Relaxed structures from a DFT study of the fcc Cu(001) / 7 O atoms per nm² / fcc Cu(001) junction

They can include metastable forms and reference structures, such as a clean host or a free molecule. Learned potentials proposed many of the starting structures, and made any amorphous part.

One of the parted halves (Cu63O2), relaxed in r2SCAN with the first 27 atoms held:
65
Lattice="7.5851 0 0 0 7.5851 0 0 0 38" pbc="T T F"
Cu 1.261 0 26.858
Cu 3.789 0 26.858
Cu 6.318 0 26.858
Cu 1.261 2.528 26.858
Cu 3.789 2.528 26.858
Cu 6.318 2.528 26.858
Cu 1.261 5.057 26.858
Cu 3.789 5.057 26.858
Cu 6.318 5.057 26.858
Cu 2.525 1.264 28.646
Cu 5.054 1.264 28.646
Cu 7.582 1.264 28.646
Cu 2.525 3.793 28.646
Cu 5.054 3.793 28.646
Cu 7.582 3.793 28.646
Cu 2.525 6.321 28.646
Cu 5.054 6.321 28.646
Cu 7.582 6.321 28.646
Cu 1.261 0 30.434
Cu 3.789 0 30.434
Cu 6.318 0 30.434
Cu 1.261 2.528 30.434
Cu 3.789 2.528 30.434
Cu 6.318 2.528 30.434
Cu 1.261 5.057 30.434
Cu 3.789 5.057 30.434
Cu 6.318 5.057 30.434
O 7.544 1.302 18.896
O 2.563 6.283 18.897
Cu 1.261 0 19.304
Cu 6.302 0.003 19.706
Cu 1.258 2.545 19.707
Cu 6.266 2.58 19.689
Cu 1.263 5.04 19.707
Cu 3.841 5.005 19.689
Cu 3.806 7.582 19.705
Cu 3.773 2.511 19.786
Cu 6.334 5.073 19.786
Cu 2.488 1.226 21.459
Cu 5.042 1.247 21.464
Cu 0.014 3.804 21.465
Cu 2.508 3.78 21.464
Cu 5.053 3.792 21.462
Cu 5.065 6.338 21.464
Cu 0.034 6.358 21.459
Cu 7.577 1.269 21.551
Cu 2.53 6.316 21.551
Cu 1.261 0 23.291
Cu 3.792 0.005 23.276
Cu 1.266 2.53 23.275
Cu 3.783 2.521 23.266
Cu 6.303 2.543 23.261
Cu 3.804 5.042 23.261
Cu 1.256 5.054 23.275
Cu 6.324 5.064 23.266
Cu 6.315 7.58 23.276
Cu 2.525 1.264 25.073
Cu 5.054 1.267 25.06
Cu 7.578 1.269 25.065
Cu 2.527 3.793 25.059
Cu 5.054 3.793 25.069
Cu 7.58 3.792 25.059
Cu 2.529 6.316 25.066
Cu 5.053 6.318 25.06
Cu 7.582 6.321 25.073

One of the parted halves (Cu63O), relaxed in r2SCAN with the first 27 atoms held:
64
Lattice="7.5851 0 0 0 7.5851 0 0 0 38" pbc="T T F"
Cu 1.264 1.264 6.5
Cu 3.793 1.264 6.5
Cu 6.321 1.264 6.5
Cu 1.264 3.793 6.5
Cu 3.793 3.793 6.5
Cu 6.321 3.793 6.5
Cu 1.264 6.321 6.5
Cu 3.793 6.321 6.5
Cu 6.321 6.321 6.5
Cu 0 0 8.288
Cu 2.528 0 8.288
Cu 5.057 0 8.288
Cu 0 2.528 8.288
Cu 2.528 2.528 8.288
Cu 5.057 2.528 8.288
Cu 0 5.057 8.288
Cu 2.528 5.057 8.288
Cu 5.057 5.057 8.288
Cu 1.264 1.264 10.076
Cu 3.793 1.264 10.076
Cu 6.321 1.264 10.076
Cu 1.264 3.793 10.076
Cu 3.793 3.793 10.076
Cu 6.321 3.793 10.076
Cu 1.264 6.321 10.076
Cu 3.793 6.321 10.076
Cu 6.321 6.321 10.076
Cu 2.528 2.528 11.87
Cu 5.058 2.528 11.865
Cu 7.584 2.528 11.865
Cu 2.528 5.058 11.866
Cu 5.061 5.061 11.871
Cu 7.581 5.061 11.871
Cu 2.528 7.584 11.866
Cu 5.061 7.581 11.872
Cu 7.581 7.581 11.872
Cu 1.256 1.256 13.651
Cu 3.801 1.256 13.651
Cu 6.321 1.267 13.663
Cu 1.256 3.801 13.65
Cu 3.801 3.801 13.651
Cu 6.321 3.79 13.663
Cu 1.266 6.321 13.663
Cu 3.791 6.321 13.663
Cu 6.321 6.321 13.692
Cu 2.528 2.528 15.371
Cu 0.013 0.013 15.472
Cu 2.528 0.014 15.455
Cu 5.043 0.013 15.472
Cu 0.014 2.529 15.457
Cu 5.043 2.529 15.457
Cu 0.013 5.044 15.472
Cu 2.528 5.043 15.455
Cu 5.043 5.044 15.472
Cu 6.321 1.261 17.168
Cu 6.321 3.796 17.168
Cu 1.262 6.321 17.17
Cu 3.795 6.321 17.17
Cu 6.321 6.321 17.187
Cu 1.246 1.246 17.257
Cu 3.811 1.246 17.257
Cu 1.245 3.811 17.257
Cu 3.811 3.811 17.257
O 2.529 2.529 18.024

One of the parted halves (Cu63O3), relaxed in r2SCAN with the first 27 atoms held:
66
Lattice="7.5851 0 0 0 7.5851 0 0 0 38" pbc="T T F"
Cu 1.261 0 26.858
Cu 3.789 0 26.858
Cu 6.318 0 26.858
Cu 1.261 2.528 26.858
Cu 3.789 2.528 26.858
Cu 6.318 2.528 26.858
Cu 1.261 5.057 26.858
Cu 3.789 5.057 26.858
Cu 6.318 5.057 26.858
Cu 2.525 1.264 28.646
Cu 5.054 1.264 28.646
Cu 7.582 1.264 28.646
Cu 2.525 3.793 28.646
Cu 5.054 3.793 28.646
Cu 7.582 3.793 28.646
Cu 2.525 6.321 28.646
Cu 5.054 6.321 28.646
Cu 7.582 6.321 28.646
Cu 1.261 0 30.434
Cu 3.789 0 30.434
Cu 6.318 0 30.434
Cu 1.261 2.528 30.434
Cu 3.789 2.528 30.434
Cu 6.318 2.528 30.434
Cu 1.261 5.057 30.434
Cu 3.789 5.057 30.434
Cu 6.318 5.057 30.434
O 5.053 1.265 18.89
O 2.525 3.793 18.89
O 7.583 6.32 18.89
Cu 6.317 -0.001 19.46
Cu 3.79 2.53 19.476
Cu 1.261 5.056 19.479
Cu 1.272 0.013 19.73
Cu 1.249 2.516 19.729
Cu 6.332 2.54 19.731
Cu 6.305 5.044 19.73
Cu 3.802 5.07 19.73
Cu 3.776 7.573 19.73
Cu 2.528 1.268 21.454
Cu 5.053 1.265 21.546
Cu 7.578 1.26 21.454
Cu 0 3.796 21.454
Cu 2.525 3.793 21.547
Cu 5.05 3.789 21.454
Cu 2.522 6.318 21.454
Cu 5.057 6.325 21.453
Cu 7.582 6.321 21.546
Cu 1.266 0.006 23.271
Cu 6.318 0 23.274
Cu 1.255 2.522 23.271
Cu 3.789 2.529 23.274
Cu 6.323 2.534 23.271
Cu 1.261 5.057 23.274
Cu 3.795 5.063 23.271
Cu 6.312 5.051 23.271
Cu 3.784 7.58 23.271
Cu 2.526 1.265 25.062
Cu 5.054 1.264 25.071
Cu 7.581 1.263 25.062
Cu 2.525 3.793 25.071
Cu 5.052 3.792 25.062
Cu 7.583 3.794 25.062
Cu 2.524 6.32 25.062
Cu 5.055 6.322 25.062
Cu 7.582 6.321 25.071

One of the parted halves (Cu63O), relaxed in r2SCAN with the first 27 atoms held:
64
Lattice="7.5851 0 0 0 7.5851 0 0 0 38" pbc="T T F"
Cu 1.261 0 26.858
Cu 3.789 0 26.858
Cu 6.318 0 26.858
Cu 1.261 2.528 26.858
Cu 3.789 2.528 26.858
Cu 6.318 2.528 26.858
Cu 1.261 5.057 26.858
Cu 3.789 5.057 26.858
Cu 6.318 5.057 26.858
Cu 2.525 1.264 28.646
Cu 5.054 1.264 28.646
Cu 7.582 1.264 28.646
Cu 2.525 3.793 28.646
Cu 5.054 3.793 28.646
Cu 7.582 3.793 28.646
Cu 2.525 6.321 28.646
Cu 5.054 6.321 28.646
Cu 7.582 6.321 28.646
Cu 1.261 0 30.434
Cu 3.789 0 30.434
Cu 6.318 0 30.434
Cu 1.261 2.528 30.434
Cu 3.789 2.528 30.434
Cu 6.318 2.528 30.434
Cu 1.261 5.057 30.434
Cu 3.789 5.057 30.434
Cu 6.318 5.057 30.434
O 5.051 3.792 18.915
Cu 3.768 2.509 19.683
Cu 6.334 2.509 19.682
Cu 3.769 5.074 19.686
Cu 6.334 5.076 19.682
Cu 1.259 0.001 19.756
Cu 3.784 -0.001 19.773
Cu 6.318 -0.001 19.77
Cu 1.259 2.526 19.772
Cu 1.259 5.062 19.773
Cu 2.537 1.279 21.47
Cu 5.052 1.277 21.485
Cu 7.566 1.278 21.467
Cu 2.537 3.794 21.484
Cu 7.566 3.793 21.483
Cu 2.536 6.309 21.471
Cu 5.052 6.307 21.486
Cu 7.565 6.308 21.469
Cu 5.051 3.792 21.569
Cu 1.259 0.001 23.248
Cu 3.79 0.001 23.277
Cu 6.314 0 23.277
Cu 1.259 2.532 23.277
Cu 3.78 2.521 23.289
Cu 6.325 2.52 23.288
Cu 1.258 5.055 23.277
Cu 3.779 5.065 23.289
Cu 6.324 5.064 23.289
Cu 0 1.26 25.065
Cu 2.519 1.26 25.065
Cu 5.052 1.263 25.071
Cu 2.523 3.793 25.072
Cu 5.052 3.792 25.067
Cu 7.582 3.792 25.072
Cu 0 6.326 25.065
Cu 2.52 6.326 25.065
Cu 5.053 6.322 25.071

One of the parted halves (Cu63O2), relaxed in r2SCAN with the first 27 atoms held:
65
Lattice="7.5851 0 0 0 7.5851 0 0 0 38" pbc="T T F"
Cu 1.264 1.264 6.5
Cu 3.793 1.264 6.5
Cu 6.321 1.264 6.5
Cu 1.264 3.793 6.5
Cu 3.793 3.793 6.5
Cu 6.321 3.793 6.5
Cu 1.264 6.321 6.5
Cu 3.793 6.321 6.5
Cu 6.321 6.321 6.5
Cu 0 0 8.288
Cu 2.528 0 8.288
Cu 5.057 0 8.288
Cu 0 2.528 8.288
Cu 2.528 2.528 8.288
Cu 5.057 2.528 8.288
Cu 0 5.057 8.288
Cu 2.528 5.057 8.288
Cu 5.057 5.057 8.288
Cu 1.264 1.264 10.076
Cu 3.793 1.264 10.076
Cu 6.321 1.264 10.076
Cu 1.264 3.793 10.076
Cu 3.793 3.793 10.076
Cu 6.321 3.793 10.076
Cu 1.264 6.321 10.076
Cu 3.793 6.321 10.076
Cu 6.321 6.321 10.076
Cu 0.003 0.005 11.869
Cu 2.528 0.003 11.874
Cu 5.057 0 11.861
Cu 0.002 2.528 11.875
Cu 2.529 2.529 11.865
Cu 5.055 2.529 11.875
Cu 0 5.057 11.861
Cu 2.529 5.054 11.874
Cu 5.053 5.052 11.869
Cu 6.321 6.321 13.644
Cu 1.279 1.279 13.673
Cu 3.799 1.257 13.668
Cu 6.316 1.267 13.659
Cu 1.258 3.8 13.668
Cu 3.778 3.778 13.673
Cu 6.327 3.791 13.659
Cu 1.267 6.316 13.658
Cu 3.79 6.327 13.658
Cu 0.005 0.005 15.383
Cu 5.052 5.053 15.384
Cu 2.528 2.529 15.473
Cu 5.074 2.517 15.47
Cu 7.568 2.541 15.47
Cu 2.517 5.074 15.471
Cu 7.548 5.095 15.476
Cu 5.094 7.548 15.475
Cu 2.54 7.568 15.471
Cu 3.809 1.248 17.148
Cu 1.248 3.81 17.148
Cu 1.316 1.317 17.246
Cu 6.324 1.281 17.228
Cu 3.74 3.742 17.247
Cu 6.318 3.777 17.229
Cu 1.281 6.325 17.229
Cu 3.777 6.318 17.229
Cu 6.322 6.321 17.64
O 0.039 0.039 18.04
O 5.019 5.019 18.041

One of the parted halves (Cu63O2), relaxed in r2SCAN with the first 27 atoms held:
65
Lattice="7.5851 0 0 0 7.5851 0 0 0 38" pbc="T T F"
Cu 1.261 0 26.858
Cu 3.789 0 26.858
Cu 6.318 0 26.858
Cu 1.261 2.528 26.858
Cu 3.789 2.528 26.858
Cu 6.318 2.528 26.858
Cu 1.261 5.057 26.858
Cu 3.789 5.057 26.858
Cu 6.318 5.057 26.858
Cu 2.525 1.264 28.646
Cu 5.054 1.264 28.646
Cu 7.582 1.264 28.646
Cu 2.525 3.793 28.646
Cu 5.054 3.793 28.646
Cu 7.582 3.793 28.646
Cu 2.525 6.321 28.646
Cu 5.054 6.321 28.646
Cu 7.582 6.321 28.646
Cu 1.261 0 30.434
Cu 3.789 0 30.434
Cu 6.318 0 30.434
Cu 1.261 2.528 30.434
Cu 3.789 2.528 30.434
Cu 6.318 2.528 30.434
Cu 1.261 5.057 30.434
Cu 3.789 5.057 30.434
Cu 6.318 5.057 30.434
O 5.092 3.754 18.897
O 2.487 6.359 18.897
Cu 3.789 5.056 19.297
Cu 3.785 0.016 19.707
Cu 1.207 0.053 19.689
Cu 3.792 2.511 19.707
Cu 6.37 2.476 19.689
Cu 1.244 5.06 19.706
Cu 6.334 5.053 19.706
Cu 1.277 2.546 19.787
Cu 6.301 7.568 19.787
Cu 2.542 1.276 21.465
Cu 5.036 1.252 21.465
Cu 7.581 1.265 21.462
Cu 0.008 3.81 21.465
Cu 2.562 3.83 21.459
Cu 5.016 6.284 21.46
Cu 7.57 6.304 21.464
Cu 5.058 3.788 21.551
Cu 2.52 6.326 21.551
Cu 1.246 0.015 23.261
Cu 3.795 0.002 23.275
Cu 1.267 2.536 23.267
Cu 3.784 2.526 23.275
Cu 6.332 2.514 23.261
Cu 1.258 5.051 23.276
Cu 3.789 5.057 23.291
Cu 6.32 5.062 23.276
Cu 6.311 7.578 23.267
Cu 2.523 1.263 25.06
Cu 5.055 1.265 25.059
Cu 7.582 1.264 25.07
Cu 2.525 3.792 25.073
Cu 5.057 3.788 25.066
Cu 7.581 3.79 25.06
Cu 2.522 6.325 25.066
Cu 5.053 6.321 25.073
Cu 7.582 6.324 25.06

One of the parted halves (Cu63O), relaxed in r2SCAN with the first 27 atoms held:
64
Lattice="7.5851 0 0 0 7.5851 0 0 0 38" pbc="T T F"
Cu 1.264 1.264 6.5
Cu 3.793 1.264 6.5
Cu 6.321 1.264 6.5
Cu 1.264 3.793 6.5
Cu 3.793 3.793 6.5
Cu 6.321 3.793 6.5
Cu 1.264 6.321 6.5
Cu 3.793 6.321 6.5
Cu 6.321 6.321 6.5
Cu 0 0 8.288
Cu 2.528 0 8.288
Cu 5.057 0 8.288
Cu 0 2.528 8.288
Cu 2.528 2.528 8.288
Cu 5.057 2.528 8.288
Cu 0 5.057 8.288
Cu 2.528 5.057 8.288
Cu 5.057 5.057 8.288
Cu 1.264 1.264 10.076
Cu 3.793 1.264 10.076
Cu 6.321 1.264 10.076
Cu 1.264 3.793 10.076
Cu 3.793 3.793 10.076
Cu 6.321 3.793 10.076
Cu 1.264 6.321 10.076
Cu 3.793 6.321 10.076
Cu 6.321 6.321 10.076
Cu 0.004 0.005 11.871
Cu 2.524 0.005 11.871
Cu 5.057 0.001 11.865
Cu 0.003 2.524 11.871
Cu 2.523 2.524 11.871
Cu 5.056 2.528 11.865
Cu 0.001 5.057 11.864
Cu 2.526 5.057 11.864
Cu 5.056 5.057 11.869
Cu 3.783 3.784 13.649
Cu 6.329 3.785 13.649
Cu 3.784 6.329 13.649
Cu 6.329 6.33 13.649
Cu 1.263 1.264 13.69
Cu 3.794 1.264 13.661
Cu 6.318 1.265 13.661
Cu 1.263 3.796 13.661
Cu 1.264 6.318 13.662
Cu 5.056 5.058 15.368
Cu 2.541 2.542 15.47
Cu 5.056 2.542 15.452
Cu 7.571 2.541 15.47
Cu 2.541 5.058 15.454
Cu 7.571 5.057 15.454
Cu 2.541 7.573 15.47
Cu 5.057 7.572 15.453
Cu 7.572 7.573 15.47
Cu 1.264 1.264 17.186
Cu 3.789 1.265 17.169
Cu 6.323 1.265 17.168
Cu 1.264 3.789 17.167
Cu 1.264 6.324 17.168
Cu 3.773 3.775 17.253
Cu 6.34 3.775 17.252
Cu 3.774 6.341 17.253
Cu 6.34 6.341 17.254
O 5.057 5.058 18.019

One of the parted halves (Cu63O3), relaxed in r2SCAN with the first 27 atoms held:
66
Lattice="7.5851 0 0 0 7.5851 0 0 0 38" pbc="T T F"
Cu 1.261 0 26.858
Cu 3.789 0 26.858
Cu 6.318 0 26.858
Cu 1.261 2.528 26.858
Cu 3.789 2.528 26.858
Cu 6.318 2.528 26.858
Cu 1.261 5.057 26.858
Cu 3.789 5.057 26.858
Cu 6.318 5.057 26.858
Cu 2.525 1.264 28.646
Cu 5.054 1.264 28.646
Cu 7.582 1.264 28.646
Cu 2.525 3.793 28.646
Cu 5.054 3.793 28.646
Cu 7.582 3.793 28.646
Cu 2.525 6.321 28.646
Cu 5.054 6.321 28.646
Cu 7.582 6.321 28.646
Cu 1.261 0 30.434
Cu 3.789 0 30.434
Cu 6.318 0 30.434
Cu 1.261 2.528 30.434
Cu 3.789 2.528 30.434
Cu 6.318 2.528 30.434
Cu 1.261 5.057 30.434
Cu 3.789 5.057 30.434
Cu 6.318 5.057 30.434
O 7.581 1.265 18.891
O 5.053 3.793 18.889
O 2.527 6.32 18.889
Cu 1.262 0 19.459
Cu 6.317 2.529 19.469
Cu 3.789 5.056 19.485
Cu 3.802 0.013 19.729
Cu 1.273 2.542 19.73
Cu 3.776 2.515 19.729
Cu 1.248 5.045 19.729
Cu 6.331 5.069 19.729
Cu 6.306 7.572 19.731
Cu 2.521 1.26 21.453
Cu 5.057 1.268 21.453
Cu 7.581 1.264 21.546
Cu 2.528 3.796 21.454
Cu 5.053 3.793 21.546
Cu 7.578 3.789 21.454
Cu 0.001 6.325 21.453
Cu 2.526 6.321 21.546
Cu 5.051 6.318 21.454
Cu 1.261 0 23.274
Cu 3.795 0.006 23.271
Cu 1.266 2.534 23.271
Cu 3.784 2.522 23.271
Cu 6.317 2.529 23.274
Cu 1.255 5.051 23.271
Cu 3.789 5.056 23.274
Cu 6.323 5.063 23.271
Cu 6.312 7.579 23.271
Cu 2.524 1.263 25.062
Cu 5.055 1.265 25.062
Cu 7.582 1.264 25.071
Cu 2.526 3.794 25.061
Cu 5.054 3.793 25.071
Cu 7.581 3.791 25.062
Cu 2.525 6.321 25.071
Cu 5.052 6.32 25.061
Cu 7.583 6.322 25.062

One of the parted halves (Cu63O3), relaxed in r2SCAN with the first 27 atoms held:
66
Lattice="7.5851 0 0 0 7.5851 0 0 0 38" pbc="T T F"
Cu 1.264 1.264 6.5
Cu 3.793 1.264 6.5
Cu 6.321 1.264 6.5
Cu 1.264 3.793 6.5
Cu 3.793 3.793 6.5
Cu 6.321 3.793 6.5
Cu 1.264 6.321 6.5
Cu 3.793 6.321 6.5
Cu 6.321 6.321 6.5
Cu 0 0 8.288
Cu 2.528 0 8.288
Cu 5.057 0 8.288
Cu 0 2.528 8.288
Cu 2.528 2.528 8.288
Cu 5.057 2.528 8.288
Cu 0 5.057 8.288
Cu 2.528 5.057 8.288
Cu 5.057 5.057 8.288
Cu 1.264 1.264 10.076
Cu 3.793 1.264 10.076
Cu 6.321 1.264 10.076
Cu 1.264 3.793 10.076
Cu 3.793 3.793 10.076
Cu 6.321 3.793 10.076
Cu 1.264 6.321 10.076
Cu 3.793 6.321 10.076
Cu 6.321 6.321 10.076
Cu 5.057 0 11.863
Cu 7.584 0.001 11.872
Cu 0 2.528 11.863
Cu 2.527 2.53 11.873
Cu 5.058 2.527 11.872
Cu 0.001 5.056 11.872
Cu 2.528 5.057 11.863
Cu 5.055 5.058 11.872
Cu 2.53 7.584 11.872
Cu 1.27 1.258 13.664
Cu 3.787 1.27 13.664
Cu 6.321 1.264 13.661
Cu 1.264 3.792 13.661
Cu 3.798 3.787 13.664
Cu 6.315 3.799 13.664
Cu 1.259 6.326 13.663
Cu 3.792 6.321 13.661
Cu 6.326 6.315 13.664
Cu 5.057 0.001 15.389
Cu 0 2.528 15.388
Cu 2.529 5.056 15.389
Cu 7.582 0.003 15.481
Cu 2.525 2.532 15.481
Cu 5.06 2.525 15.481
Cu 0.003 5.053 15.481
Cu 5.053 5.061 15.482
Cu 2.532 7.581 15.482
Cu 1.276 1.251 17.205
Cu 3.779 1.277 17.205
Cu 3.806 3.78 17.205
Cu 6.309 3.806 17.206
Cu 1.251 6.333 17.204
Cu 6.333 6.309 17.205
Cu 6.32 1.265 17.461
Cu 1.265 3.791 17.461
Cu 3.792 6.321 17.474
O 5.057 0.001 18.046
O 0 2.528 18.045
O 2.528 5.056 18.044

One of the parted halves (Cu63O), relaxed in r2SCAN with the first 27 atoms held:
64
Lattice="7.5851 0 0 0 7.5851 0 0 0 38" pbc="T T F"
Cu 1.261 0 26.858
Cu 3.789 0 26.858
Cu 6.318 0 26.858
Cu 1.261 2.528 26.858
Cu 3.789 2.528 26.858
Cu 6.318 2.528 26.858
Cu 1.261 5.057 26.858
Cu 3.789 5.057 26.858
Cu 6.318 5.057 26.858
Cu 2.525 1.264 28.646
Cu 5.054 1.264 28.646
Cu 7.582 1.264 28.646
Cu 2.525 3.793 28.646
Cu 5.054 3.793 28.646
Cu 7.582 3.793 28.646
Cu 2.525 6.321 28.646
Cu 5.054 6.321 28.646
Cu 7.582 6.321 28.646
Cu 1.261 0 30.434
Cu 3.789 0 30.434
Cu 6.318 0 30.434
Cu 1.261 2.528 30.434
Cu 3.789 2.528 30.434
Cu 6.318 2.528 30.434
Cu 1.261 5.057 30.434
Cu 3.789 5.057 30.434
Cu 6.318 5.057 30.434
O 2.529 6.317 18.91
Cu 1.246 0.016 19.682
Cu 3.811 0.014 19.679
Cu 1.245 5.035 19.681
Cu 3.81 5.035 19.679
Cu 1.267 2.525 19.769
Cu 3.801 2.525 19.768
Cu 6.326 2.522 19.752
Cu 6.321 5.047 19.77
Cu 6.321 7.582 19.77
Cu 0.016 1.246 21.466
Cu 2.532 1.248 21.483
Cu 5.045 1.246 21.466
Cu 0.016 3.801 21.466
Cu 2.531 3.804 21.482
Cu 5.045 3.801 21.466
Cu 0.013 6.316 21.481
Cu 5.043 6.316 21.481
Cu 2.528 6.318 21.566
Cu 6.322 2.524 23.245
Cu 1.256 0.006 23.286
Cu 3.801 0.005 23.287
Cu 1.267 2.526 23.274
Cu 3.792 2.526 23.275
Cu 1.255 5.046 23.286
Cu 3.801 5.046 23.286
Cu 6.321 5.055 23.275
Cu 6.321 7.578 23.274
Cu 2.527 1.264 25.07
Cu 5.06 1.267 25.064
Cu 7.579 1.267 25.064
Cu 2.527 3.791 25.07
Cu 5.059 3.786 25.064
Cu 7.579 3.786 25.064
Cu 2.527 6.32 25.065
Cu 5.057 6.319 25.071
Cu 7.583 6.319 25.071
